Relaxed point defects in SiC (P3m1)

Each is one defect in a periodic cell, named by the atoms that it adds and removes. Nearby atoms may have rearranged, and its site needn't be the most stable one. Unless it was free, the lattice is the bulk crystal's, which may come from another functional.

One interstitial He atom (C280HeSi280), relaxed in r2SCAN:
561
Lattice="-6.1576 -10.6652 0 12.3152 -5.3326 0 1.5394 -7.9989 35.2431" pbc="T T T"
Si 1.54 -13.332 -0.001
Si 4.619 -13.332 -0.001
Si -3.078 -10.665 -0.001
Si 0.001 -10.665 -0.001
Si 3.079 -10.665 -0.001
Si 6.158 -10.665 -0.001
Si -4.617 -7.999 -0.001
Si -1.539 -7.999 -0.001
Si 1.54 -7.999 -0.001
Si 4.619 -7.999 -0.001
Si 7.698 -7.999 -0.001
Si -3.078 -5.332 -0.001
Si 0 -5.332 -0.001
Si 3.079 -5.332 -0.001
Si 6.158 -5.333 -0.001
Si 9.237 -5.332 -0.001
Si -1.539 -2.666 -0.001
Si 1.54 -2.666 -0.001
Si 4.619 -2.666 -0.001
Si 0.001 0 -0.001
C 6.158 -15.998 1.887
C 1.54 -13.332 1.886
C 4.619 -13.331 1.887
C 7.697 -13.331 1.887
C -3.078 -10.665 1.887
C 0.001 -10.665 1.886
C 3.079 -10.665 1.886
C 6.158 -10.665 1.887
C 9.237 -10.665 1.887
C -1.539 -7.999 1.887
C 1.54 -7.999 1.887
C 4.619 -7.999 1.886
C 7.697 -7.999 1.887
C 10.776 -7.999 1.887
C 0 -5.332 1.887
C 3.079 -5.332 1.887
C 6.158 -5.333 1.886
C 9.237 -5.332 1.887
C 1.54 -2.666 1.887
C 4.619 -2.666 1.887
Si 3.079 -14.22 2.518
Si 6.158 -14.22 2.519
Si -4.618 -11.554 2.519
Si -1.539 -11.554 2.519
Si 1.54 -11.554 2.518
Si 4.619 -11.554 2.518
Si 7.697 -11.554 2.519
Si -3.078 -8.888 2.519
Si 0 -8.888 2.519
Si 3.079 -8.888 2.518
Si 6.158 -8.888 2.519
Si 9.237 -8.888 2.519
Si -1.539 -6.221 2.519
Si 1.54 -6.221 2.519
Si 4.619 -6.222 2.518
Si 7.698 -6.221 2.519
Si 10.776 -6.222 2.519
Si 0 -3.555 2.519
Si 3.079 -3.555 2.519
Si 6.158 -3.555 2.518
C 0 -14.221 4.411
C 3.079 -14.221 4.411
C 6.157 -14.221 4.411
C -4.618 -11.555 4.411
C -1.54 -11.555 4.411
C 1.539 -11.555 4.411
C 4.618 -11.555 4.411
C 7.697 -11.555 4.411
C -3.079 -8.888 4.411
C 0 -8.888 4.411
C 3.079 -8.888 4.411
C 6.157 -8.888 4.411
C 9.236 -8.888 4.411
C -1.54 -6.222 4.411
C 1.539 -6.222 4.411
C 4.618 -6.222 4.411
C 7.697 -6.222 4.411
C 10.776 -6.222 4.411
C 0 -3.556 4.411
C 3.079 -3.556 4.411
Si 6.158 -15.998 5.037
Si -1.539 -13.332 5.037
Si 1.539 -13.332 5.037
Si 4.618 -13.332 5.037
Si 7.697 -13.332 5.037
Si -3.079 -10.665 5.037
Si 0 -10.665 5.036
Si 3.079 -10.665 5.037
Si 6.158 -10.665 5.037
Si 9.236 -10.666 5.037
Si -1.539 -7.999 5.037
Si 1.539 -7.999 5.037
Si 4.618 -7.999 5.037
Si 7.697 -7.999 5.037
Si 10.776 -7.999 5.037
Si 0 -5.333 5.037
Si 3.079 -5.333 5.037
Si 6.158 -5.333 5.037
Si 9.237 -5.333 5.037
Si 1.539 -2.667 5.037
C 3.079 -15.999 6.924
C 6.157 -15.999 6.924
C -1.539 -13.332 6.924
C 1.539 -13.333 6.924
C 4.618 -13.332 6.924
C 7.697 -13.332 6.924
C -3.079 -10.666 6.924
C 0 -10.666 6.924
C 3.079 -10.666 6.924
C 6.157 -10.666 6.924
C 9.236 -10.666 6.924
C -1.54 -8 6.924
C 1.539 -8 6.924
C 4.618 -8 6.924
C 7.697 -8 6.924
C 10.776 -8 6.924
C 0 -5.334 6.924
C 3.079 -5.333 6.924
C 6.157 -5.334 6.924
C 1.539 -2.667 6.924
Si 1.539 -15.11 7.551
Si 4.618 -15.11 7.551
Si 7.697 -15.11 7.551
Si -3.079 -12.444 7.552
Si 0 -12.443 7.551
Si 3.079 -12.444 7.551
Si 6.157 -12.443 7.551
Si 9.236 -12.443 7.551
Si -1.54 -9.777 7.552
Si 1.539 -9.777 7.551
Si 4.618 -9.777 7.551
Si 7.697 -9.777 7.551
Si 10.776 -9.777 7.551
Si 0 -7.111 7.552
Si 3.079 -7.111 7.551
Si 6.157 -7.111 7.551
Si 9.236 -7.111 7.552
Si 12.315 -7.111 7.551
Si 1.539 -4.445 7.552
Si 4.618 -4.444 7.551
C 6.157 -17.776 9.439
C 1.539 -15.11 9.439
C 4.618 -15.11 9.439
C 7.696 -15.11 9.439
C -3.079 -12.444 9.439
C 0 -12.444 9.439
C 3.078 -12.444 9.439
C 6.157 -12.443 9.439
C 9.236 -12.444 9.439
C -1.54 -9.778 9.439
C 1.539 -9.777 9.439
C 4.618 -9.777 9.439
C 7.697 -9.777 9.439
C 10.775 -9.777 9.439
C 0 -7.111 9.439
C 3.078 -7.111 9.439
C 6.157 -7.111 9.439
C 9.236 -7.111 9.439
C 1.539 -4.445 9.439
C 4.618 -4.445 9.439
Si 4.618 -16.887 10.066
Si -0.001 -14.221 10.066
Si 3.078 -14.221 10.066
Si 6.157 -14.221 10.066
Si -4.619 -11.555 10.066
Si -1.54 -11.555 10.066
Si 1.539 -11.554 10.066
Si 4.617 -11.555 10.066
Si 7.697 -11.554 10.066
Si -3.079 -8.889 10.066
Si -0.001 -8.888 10.066
Si 3.078 -8.888 10.066
Si 6.157 -8.888 10.066
Si 9.236 -8.888 10.066
Si -1.54 -6.222 10.066
Si 1.539 -6.222 10.066
Si 4.618 -6.222 10.066
Si 7.696 -6.222 10.066
Si -0.001 -3.556 10.066
Si 3.078 -3.556 10.066
C 4.618 -16.887 11.953
C 7.697 -16.887 11.953
C -3.079 -14.221 11.953
C 0 -14.221 11.953
C 3.079 -14.221 11.953
C 6.158 -14.221 11.953
C 9.236 -14.221 11.953
C -1.54 -11.555 11.953
C 1.539 -11.555 11.953
C 4.618 -11.555 11.953
C 7.697 -11.555 11.953
C 10.775 -11.555 11.953
C 0 -8.889 11.953
C 3.079 -8.889 11.953
C 6.157 -8.889 11.953
C 9.236 -8.888 11.953
C 12.315 -8.889 11.953
C 1.539 -6.222 11.953
C 4.618 -6.222 11.953
C 7.697 -6.222 11.953
Si 3.079 -15.999 12.585
Si 6.157 -15.998 12.585
Si -4.618 -13.332 12.585
Si -1.54 -13.332 12.585
Si 1.539 -13.332 12.585
Si 4.618 -13.332 12.585
Si 7.697 -13.332 12.585
Si -3.079 -10.666 12.585
Si -0.001 -10.666 12.585
Si 3.079 -10.666 12.585
Si 6.157 -10.666 12.585
Si 9.236 -10.666 12.585
Si -1.54 -8 12.585
Si 1.539 -8 12.585
Si 4.618 -8 12.585
Si 7.697 -8 12.585
Si 10.776 -7.999 12.585
Si 0 -5.333 12.584
Si 3.079 -5.333 12.585
Si 6.158 -5.333 12.585
C 0.001 -15.998 14.478
C 3.079 -15.998 14.478
C 6.158 -15.998 14.478
C -4.618 -13.332 14.478
C -1.539 -13.332 14.478
C 1.54 -13.332 14.478
C 4.619 -13.332 14.478
C 7.697 -13.332 14.478
C -3.078 -10.665 14.478
C 0 -10.665 14.477
C 3.079 -10.665 14.477
C 6.158 -10.666 14.478
C 9.237 -10.665 14.478
C -1.539 -7.999 14.477
C 1.54 -7.999 14.477
C 4.619 -7.999 14.478
C 7.697 -7.999 14.478
C 10.776 -7.999 14.478
C 0.001 -5.333 14.477
C 3.079 -5.333 14.477
Si 1.54 -16.887 15.103
Si 4.619 -16.887 15.104
Si 7.697 -16.887 15.103
Si -3.078 -14.221 15.102
Si 0 -14.221 15.103
Si 3.079 -14.221 15.102
Si 6.158 -14.221 15.103
Si 9.237 -14.221 15.103
Si -1.539 -11.554 15.103
Si 1.539 -11.554 15.102
Si 4.618 -11.555 15.102
Si 7.697 -11.555 15.104
Si 10.776 -11.554 15.102
Si 0 -8.888 15.102
Si 3.079 -8.888 15.102
Si 6.158 -8.889 15.103
Si 9.237 -8.888 15.103
Si 12.316 -8.888 15.102
Si 1.54 -6.222 15.102
Si 4.619 -6.222 15.103
C 1.54 -16.887 16.991
C 4.619 -16.887 16.992
C 7.697 -16.887 16.991
C -3.078 -14.221 16.99
C 0 -14.221 16.991
C 3.078 -14.221 16.99
C 6.158 -14.221 16.991
C 9.237 -14.221 16.99
C -1.539 -11.554 16.991
C 1.539 -11.554 16.99
C 4.618 -11.554 16.99
C 7.697 -11.554 16.991
C 10.777 -11.554 16.99
C 0.001 -8.888 16.989
C 3.079 -8.888 16.99
C 6.158 -8.888 16.991
C 9.237 -8.888 16.991
C 12.316 -8.889 16.99
C 1.541 -6.222 16.989
C 4.619 -6.222 16.991
Si 3.08 -17.776 17.619
Si 6.158 -17.777 17.618
Si -1.539 -15.11 17.618
Si 1.539 -15.11 17.618
Si 4.618 -15.109 17.618
Si 7.697 -15.11 17.619
Si -3.079 -12.444 17.617
Si 0 -12.443 17.618
Si 3.078 -12.443 17.616
Si 6.157 -12.443 17.618
Si 9.238 -12.443 17.617
Si -1.538 -9.776 17.617
Si 1.54 -9.777 17.617
Si 4.619 -9.777 17.618
Si 7.698 -9.777 17.619
Si 10.776 -9.777 17.618
Si 0.002 -7.11 17.615
Si 3.08 -7.111 17.617
Si 6.158 -7.111 17.619
Si 1.541 -4.445 17.615
C 3.079 -17.776 19.508
C 6.158 -17.777 19.506
C -4.617 -15.113 19.502
C -1.539 -15.11 19.507
C 1.538 -15.109 19.507
C 4.617 -15.109 19.506
C 7.697 -15.11 19.507
C -3.078 -12.444 19.505
C -0.001 -12.443 19.506
C 3.075 -12.441 19.503
C 6.157 -12.442 19.506
C 9.238 -12.442 19.505
C -1.537 -9.776 19.505
C 1.54 -9.776 19.506
C 4.618 -9.777 19.507
C 7.697 -9.777 19.507
C 10.777 -9.777 19.506
C 0.004 -7.109 19.502
C 3.081 -7.111 19.506
C 6.158 -7.111 19.507
Si 4.619 -18.666 20.134
Si 7.698 -18.67 20.125
Si -3.077 -16 20.133
Si 0 -15.999 20.135
Si 3.078 -15.998 20.135
Si 6.156 -15.999 20.135
Si 9.239 -15.999 20.134
Si -1.54 -13.333 20.134
Si 1.537 -13.332 20.133
Si 4.613 -13.329 20.125
Si 7.698 -13.33 20.134
Si 10.782 -13.329 20.124
Si 0.001 -10.665 20.134
Si 3.078 -10.665 20.133
Si 6.157 -10.665 20.134
Si 9.238 -10.666 20.134
Si 12.317 -10.666 20.132
Si 1.542 -7.999 20.132
Si 4.619 -8 20.134
Si 7.698 -8 20.135
C 4.618 -18.667 22.022
C 7.697 -18.686 22.011
C -3.077 -16.002 22.021
C -0.001 -15.999 22.023
C 3.076 -15.997 22.022
C 6.151 -16.002 22.019
C 9.244 -16.002 22.019
C -1.54 -13.335 22.022
C 1.535 -13.331 22.021
C 4.598 -13.32 22.011
C 7.698 -13.324 22.019
C 10.797 -13.321 22.01
C 0.003 -10.664 22.022
C 3.077 -10.662 22.021
C 6.155 -10.664 22.022
C 9.239 -10.665 22.022
C 12.317 -10.666 22.02
C 1.544 -7.998 22.021
C 4.62 -8 22.022
C 7.697 -7.999 22.023
Si 7.698 -16.931 22.638
Si 6.119 -14.198 22.638
Si 9.277 -14.198 22.637
Si 6.156 -19.56 22.654
Si -1.539 -16.889 22.654
Si 1.538 -16.887 22.654
Si 4.615 -16.889 22.652
Si -3.076 -14.228 22.654
Si -0.002 -14.222 22.654
Si 3.07 -14.219 22.655
Si -1.536 -11.557 22.652
Si 1.539 -11.554 22.654
Si 7.697 -11.551 22.652
Si 4.613 -11.548 22.655
Si 10.781 -11.55 22.654
Si 0.009 -8.887 22.654
Si 3.08 -8.887 22.654
Si 6.158 -8.888 22.654
Si 9.237 -8.889 22.654
Si 1.541 -6.222 22.654
He 7.697 -15.109 23.491
C 3.078 -19.554 24.548
C 6.156 -19.558 24.548
C -1.54 -16.889 24.548
C 1.537 -16.887 24.548
C 4.611 -16.891 24.547
C -3.078 -14.226 24.548
C -0.001 -14.222 24.548
C 3.074 -14.22 24.548
C -1.533 -11.559 24.547
C 1.54 -11.555 24.548
C 4.615 -11.551 24.548
C 10.779 -11.553 24.548
C 7.697 -11.547 24.547
C 0.005 -8.888 24.548
C 3.079 -8.887 24.548
C 6.157 -8.887 24.548
C 1.54 -6.222 24.548
C 7.697 -16.917 24.555
C 6.132 -14.207 24.555
C 9.262 -14.207 24.555
Si 1.539 -18.664 25.173
Si 4.617 -18.667 25.174
Si 7.696 -18.677 25.183
Si -3.078 -16 25.175
Si -0.001 -15.999 25.174
Si 3.076 -15.998 25.174
Si 6.145 -16.006 25.181
Si 9.248 -16.005 25.18
Si -1.539 -13.335 25.174
Si 1.537 -13.332 25.174
Si 4.608 -13.326 25.182
Si 7.697 -13.319 25.18
Si 10.786 -13.327 25.183
Si 0.002 -10.666 25.174
Si 3.078 -10.664 25.174
Si 6.156 -10.664 25.174
Si 9.238 -10.664 25.174
Si 12.316 -10.666 25.175
Si 1.541 -7.999 25.175
Si 4.619 -7.999 25.174
C 6.158 -21.332 27.064
C 1.54 -18.665 27.061
C 4.618 -18.665 27.062
C 7.697 -18.669 27.069
C -3.078 -15.999 27.063
C 0 -15.999 27.062
C 3.078 -15.998 27.062
C 6.156 -15.999 27.066
C 9.238 -15.999 27.066
C -1.539 -13.333 27.062
C 1.538 -13.332 27.062
C 4.614 -13.33 27.068
C 7.697 -13.331 27.065
C 10.78 -13.33 27.069
C 0.001 -10.665 27.062
C 3.078 -10.665 27.063
C 6.157 -10.665 27.062
C 9.237 -10.666 27.062
C 1.541 -7.999 27.063
C 4.619 -7.999 27.062
Si 4.618 -20.442 27.69
Si 7.697 -20.444 27.693
Si 0 -17.776 27.689
Si 3.079 -17.776 27.689
Si 6.157 -17.778 27.691
Si 9.237 -17.778 27.692
Si -1.539 -15.11 27.69
Si 1.539 -15.109 27.689
Si 4.616 -15.109 27.691
Si 7.697 -15.11 27.689
Si 10.778 -15.109 27.691
Si 0 -12.443 27.69
Si 3.077 -12.442 27.692
Si 6.156 -12.441 27.691
Si 9.238 -12.442 27.691
Si 12.317 -12.442 27.693
Si 1.54 -9.776 27.69
Si 4.618 -9.776 27.69
Si 7.697 -9.777 27.689
Si 3.08 -7.111 27.69
C 4.619 -20.442 29.577
C 7.698 -20.443 29.579
C -3.078 -17.776 29.578
C 0 -17.776 29.577
C 3.079 -17.776 29.577
C 6.158 -17.777 29.579
C 9.237 -17.776 29.579
C -1.539 -15.11 29.577
C 1.54 -15.11 29.577
C 4.618 -15.109 29.578
C 7.697 -15.11 29.577
C 10.777 -15.109 29.579
C 0.001 -12.443 29.578
C 3.078 -12.443 29.579
C 6.157 -12.443 29.578
C 9.237 -12.443 29.578
C 12.317 -12.443 29.579
C 1.54 -9.777 29.578
C 4.618 -9.777 29.577
C 7.697 -9.777 29.577
Si 7.698 -22.22 30.211
Si 0 -19.553 30.209
Si 3.079 -19.553 30.209
Si 6.158 -19.554 30.21
Si 9.237 -19.554 30.21
Si -1.539 -16.887 30.209
Si 1.539 -16.887 30.209
Si 4.618 -16.887 30.209
Si 7.697 -16.887 30.21
Si 10.776 -16.887 30.209
Si 0 -14.22 30.209
Si 3.078 -14.22 30.21
Si 6.158 -14.22 30.209
Si 9.237 -14.221 30.21
Si 12.316 -14.22 30.21
Si 1.539 -11.554 30.21
Si 4.618 -11.554 30.21
Si 7.697 -11.554 30.209
Si 10.777 -11.554 30.21
Si 3.079 -8.888 30.21
C 7.698 -22.219 32.103
C 0.001 -19.553 32.102
C 3.08 -19.552 32.102
C 6.158 -19.553 32.103
C 9.237 -19.553 32.103
C -1.538 -16.886 32.102
C 1.54 -16.886 32.102
C 4.619 -16.886 32.102
C 7.698 -16.886 32.103
C 10.777 -16.886 32.102
C 0.001 -14.22 32.102
C 3.079 -14.22 32.103
C 6.158 -14.22 32.103
C 9.237 -14.22 32.103
C 12.316 -14.22 32.103
C 1.54 -11.553 32.103
C 4.619 -11.554 32.103
C 7.698 -11.554 32.102
C 10.777 -11.554 32.103
C 3.08 -8.887 32.103
Si 1.54 -20.442 32.727
Si 4.619 -20.442 32.727
Si 7.698 -20.442 32.728
Si -3.078 -17.775 32.728
Si 0.001 -17.775 32.727
Si 3.079 -17.775 32.727
Si 6.158 -17.775 32.727
Si 9.237 -17.775 32.728
Si -1.538 -15.109 32.728
Si 1.54 -15.109 32.727
Si 4.619 -15.109 32.727
Si 7.698 -15.109 32.728
Si 10.776 -15.109 32.728
Si 0.001 -12.442 32.728
Si 3.079 -12.443 32.728
Si 6.158 -12.443 32.728
Si 9.237 -12.443 32.727
Si 12.316 -12.443 32.728
Si 1.54 -9.776 32.728
Si 4.619 -9.776 32.728
C 6.158 -23.108 34.615
C 1.54 -20.441 34.615
C 4.619 -20.442 34.615
C 7.698 -20.441 34.615
C -3.078 -17.775 34.615
C 0.001 -17.775 34.615
C 3.079 -17.775 34.615
C 6.158 -17.775 34.615
C 9.237 -17.775 34.615
C -1.539 -15.109 34.615
C 1.54 -15.109 34.615
C 4.619 -15.109 34.615
C 7.698 -15.109 34.615
C 10.776 -15.109 34.615
C 0 -12.442 34.615
C 3.079 -12.442 34.615
C 6.158 -12.443 34.615
C 9.237 -12.443 34.615
C 1.54 -9.776 34.615
C 4.619 -9.776 34.615
